Relaxed point defects in MoWB2 (I41md)

Each is one defect in a periodic cell, named by the atoms that it adds and removes. Nearby atoms may have rearranged, and its site needn't be the most stable one. Unless it was free, the lattice is the bulk crystal's, which may come from another functional.

One interstitial H atom (B8HMo4W4), relaxed in r2SCAN with the lattice free:
17
Lattice="3.1129 3.1139 0 3.1132 -3.1142 0 -7.7831 7.7856 -8.6719" pbc="T T T"
B -4.603 4.676 -8.251
B -4.624 7.791 -8.251
W -3.057 6.191 -7.534
W -6.17 6.276 -7.534
H -3.057 7.79 -6.538
Mo -4.573 4.678 -5.55
Mo -1.541 4.675 -5.55
B -3.058 3.129 -4.82
B 0.058 3.109 -4.82
B -1.5 3.119 -3.809
B 1.613 3.119 -3.807
W 0.056 1.562 -3.09
W 0.056 4.676 -3.106
Mo 1.613 0.005 -1.325
Mo 1.613 3.119 -1.306
B 3.17 -1.552 -0.591
B 3.169 1.562 -0.593
